Relaxed surfaces of SbTaO4 (Pna21)

Miller indices refer to the conventional cell with roughly a = 5.5 Å, b = 4.9 Å, c = 11.8 Å. A slab's termination, or an adsorbate's site, needn't be the most stable one. Unless it was free, the lattice is the bulk crystal's, which may come from another functional.

A (001) slab (16 O, 4 Sb and 4 Ta atoms), relaxed in r2SCAN+rVV10 with the first 6 atoms held:
24
Lattice="4.8898 0 0 0 5.5135 0 0 0 26.7407" pbc="T T F"
O 3.261 0.971 12.13
O 4.074 3.728 12.13
Sb 4.682 0.208 13.37
Sb 2.653 2.965 13.37
O 4.086 1.956 14.371
O 3.248 4.713 14.371
Sb 2.472 2.495 7.925
O 1.784 0.773 8.522
O 0.921 3.42 8.604
O 3.427 2.344 9.677
O 3.886 4.996 9.785
Ta 2.452 0.526 10.34
Ta 0.104 3.401 10.36
O 1.03 1.89 11.012
O 1.412 4.655 11.094
O 1.468 1.103 15.629
O 0.975 3.872 15.582
Ta 4.881 2.41 16.224
Ta 2.365 5.068 16.224
O 3.377 3.39 16.713
O 3.996 0.528 16.861
O 1.636 5.117 18.021
O 0.591 2.217 18.07
Sb 0.016 0.449 18.65

A (010) slab (48 O, 12 Sb and 12 Ta atoms), relaxed in r2SCAN+rVV10:
72
Lattice="5.5135 0 0 0 11.8407 0 0 0 31.5989" pbc="T T F"
Sb 5.016 7.027 7.709
O 4.456 2.641 8.374
O 1.286 7.531 8.417
O 4.543 8.571 8.836
O 4.824 5.544 9
Ta 4.85 3.749 9.671
Sb 3.282 0.064 9.848
Ta 0.686 8.644 9.923
O 0.965 10.496 10.194
O 0.983 3.425 10.536
O 4.842 0.988 10.575
O 2.302 8.037 10.811
O 3.571 3.582 11.044
O 2.096 0.975 11.209
O 3.735 10.475 11.197
O 5.172 7.988 11.366
Sb 0.421 11.786 11.796
Ta 2.086 2.945 12.105
Ta 3.409 8.833 12.136
Sb 5.288 5.917 12.39
O 0.483 2.182 13.028
O 1.808 4.645 12.96
O 3.58 6.91 13.035
O 1.988 9.365 13.22
O 3.252 2.214 13.474
O 4.724 9.367 13.572
O 0.832 6.91 13.785
O 4.566 4.672 13.862
Sb 2.558 5.851 14.405
Ta 4.864 2.871 14.501
Ta 0.648 8.814 14.635
Sb 2.948 11.783 14.798
O 4.747 0.924 15.306
O 1.016 10.552 15.436
O 0.825 3.271 15.625
O 2.348 8.071 15.555
O 3.582 3.271 15.974
O 5.105 8.071 16.044
O 3.773 10.552 16.163
O 1.99 0.924 16.293
Sb 0.191 11.783 16.801
Ta 3.405 8.814 16.964
Ta 2.107 2.871 17.098
Sb 5.315 5.851 17.194
O 1.809 4.672 17.737
O 3.588 6.91 17.814
O 1.967 9.367 18.027
O 0.495 2.214 18.125
O 4.745 9.365 18.379
O 3.24 2.182 18.571
O 4.564 4.645 18.639
O 0.823 6.91 18.564
Sb 2.532 5.917 19.209
Ta 4.843 2.945 19.494
Ta 0.652 8.833 19.463
Sb 3.178 11.786 19.802
O 2.415 7.988 20.233
O 4.853 0.975 20.389
O 0.978 10.475 20.402
O 0.814 3.582 20.555
O 5.059 8.037 20.788
O 2.085 0.988 21.024
O 3.739 3.425 21.063
O 3.722 10.496 21.404
Ta 3.443 8.644 21.675
Sb 0.525 0.064 21.751
Ta 2.094 3.749 21.927
O 2.067 5.544 22.598
O 1.787 8.571 22.763
O 1.7 2.641 23.224
O 4.043 7.531 23.182
Sb 2.259 7.027 23.89

A (001) slab (16 O, 4 Sb and 4 Ta atoms), relaxed in r2SCAN+rVV10 with the first 10 atoms held:
24
Lattice="4.8898 0 0 0 5.5135 0 0 0 25.5559" pbc="T T F"
Sb 4.682 0.208 11.185
Sb 2.653 2.965 11.185
O 4.086 1.956 12.186
O 3.248 4.713 12.186
O 0.975 0.426 13.37
O 1.469 3.183 13.37
Ta 0.049 2.108 14.117
Ta 2.396 4.865 14.117
O 3.491 0.8 14.593
O 3.844 3.557 14.593
O 3.556 2.218 7.304
O 3.779 4.975 7.304
Ta 2.587 0.738 8.119
Ta 4.748 3.495 8.119
O 1.123 2.014 8.233
O 1.322 4.771 8.233
O 3.197 0.868 9.88
O 4.138 3.625 9.88
O 0.877 1.846 15.771
O 1.568 4.603 15.771
Sb 2.168 2.299 17.247
Sb 0.277 5.055 17.247
O 1.628 0.644 18.132
O 0.817 3.401 18.132

A (011) slab (48 O, 12 Sb and 12 Ta atoms), relaxed in r2SCAN+rVV10 with the first 28 atoms held:
72
Lattice="5.5135 0 0 0 12.8106 0 0 0 28.133" pbc="T T F"
O 0.8 3.739 11.644
O 1.956 10.144 11.644
O 3.557 3.604 11.97
O 4.713 10.009 11.97
Ta 2.108 2.747 12.801
Ta 0.648 9.152 12.801
O 0.426 1.703 13.372
O 2.33 8.108 13.372
O 3.183 1.514 13.828
O 5.087 7.92 13.828
Sb 5.305 5.448 14.088
Sb 2.965 11.853 14.088
O 1.786 4.069 14.177
O 0.971 10.475 14.177
O 4.543 3.759 14.928
O 3.728 10.164 14.928
Ta 4.865 1.851 14.969
O 3.557 6.145 15.02
Ta 3.405 8.256 14.969
O 4.713 12.551 15.02
O 0.8 5.826 15.795
O 1.956 12.231 15.795
Sb 2.548 4.673 15.964
Sb 0.208 11.079 15.964
O 0.8 1.872 16.163
O 1.956 8.277 16.163
O 3.557 1.738 16.489
O 4.713 8.143 16.489
O 2.3 4.847 6.926
O 0.457 11.252 6.926
Ta 1.986 4.462 8.578
Ta 0.771 10.867 8.578
O 0.315 3.63 8.805
O 2.442 10.035 8.805
O 3.218 3.201 9.31
O 5.052 9.606 9.31
Sb 3.054 0.911 9.536
Sb 5.216 7.317 9.536
O 1.804 6.072 9.606
O 0.953 12.477 9.606
O 4.47 5.576 10.367
O 3.8 11.982 10.367
Ta 4.838 3.697 10.497
Ta 3.432 10.103 10.497
O 4.74 1.599 10.561
O 3.531 8.004 10.561
O 2.013 1.302 11.243
O 0.744 7.708 11.243
Sb 0.287 0.173 11.488
Sb 2.47 6.578 11.488
Ta 2.151 0.902 17.369
Ta 0.606 7.308 17.369
O 2.3 6.19 17.863
O 0.457 12.595 17.863
O 5.062 6.123 18.411
O 3.209 12.528 18.411
O 1.78 2.144 18.752
O 0.977 8.55 18.752
Sb 5.051 3.526 19.072
Sb 3.219 9.931 19.072
Ta 3.272 6.361 19.438
Ta 4.998 12.766 19.438
O 4.271 1.747 19.641
O 3.999 8.153 19.641
O 3.618 4.585 20.024
O 4.653 10.99 20.024
O 0.865 0.425 20.644
O 1.892 6.831 20.644
O 0.607 3.523 20.702
O 2.149 9.928 20.702
Sb 1.969 2.118 20.777
Sb 0.788 8.523 20.777

A (110) slab (48 O, 12 Sb and 12 Ta atoms), relaxed in r2SCAN+rVV10 with the first 26 atoms held:
72
Lattice="7.3695 0 0 0 11.8407 0 0 0 25.8407" pbc="T T F"
Sb 0.294 0.06 11.074
Sb 7.076 5.98 11.108
Sb 3.703 0.06 11.385
O 2.719 8.165 11.538
O 5.843 9.388 11.606
O 5.562 4.74 11.665
O 1.997 1.06 11.788
O 7.041 2.245 12.104
Ta 1.545 2.992 12.527
Ta 5.295 2.992 12.453
O 3.356 3.467 12.669
O 0.795 4.74 12.887
O 6.879 6.981 12.85
O 4.615 1.06 12.99
O 3.33 10.66 12.954
O 0.769 9.388 13.172
Ta 2.58 8.912 13.314
Ta 6.2 8.912 13.388
O 4.453 8.165 13.737
O 2.128 6.981 14.052
O 5.652 3.467 14.234
O 5.932 10.66 14.175
O 1.406 2.245 14.303
Sb 0.422 5.98 14.456
Sb 4.419 0.06 14.732
Sb 3.831 5.98 14.767
Sb 3.171 5.796 7.559
O 5.86 8.296 7.805
Sb 7.078 11.74 7.781
O 5.384 1.041 7.928
O 1.596 4.669 7.907
O 1.462 9.903 7.986
O 2.916 2.309 8.285
O 6.706 3.235 8.538
O 4.35 4.58 8.514
Ta 4.81 2.646 8.736
Ta 1.218 3.063 8.841
O 0.645 1.016 9.236
O 2.771 6.941 9.158
O 6.485 10.74 9.334
Ta 5.811 8.854 9.464
Ta 2.002 9.1 9.48
O 3.929 9.34 9.488
O 0.345 8.194 9.981
O 5.354 7.016 10.412
O 4.725 2.254 10.532
O 1.518 3.544 10.565
O 1.798 10.652 10.632
Sb 3.553 6.388 10.951
Sb 0.572 0.468 14.89
O 2.327 4.732 15.208
O 6.77 8.175 15.309
O 2.607 9.464 15.275
O 6.141 1.096 15.429
O 3.78 2.274 15.86
Ta 5.684 2.933 16.377
Ta 2.123 3.18 16.361
O 0.196 3.42 16.353
O 5.01 4.819 16.507
O 3.48 6.937 16.604
O 1.354 1.021 16.683
Ta 2.907 8.984 17
Ta 6.685 8.567 17.105
O 4.788 9.155 17.303
O 7.144 10.5 17.327
O 1.209 8.229 17.556
O 2.663 3.983 17.854
O 6.111 6.962 17.912
O 2.529 10.589 17.934
O 5.635 2.376 18.036
Sb 4.417 5.819 18.059
Sb 0.954 11.717 18.282
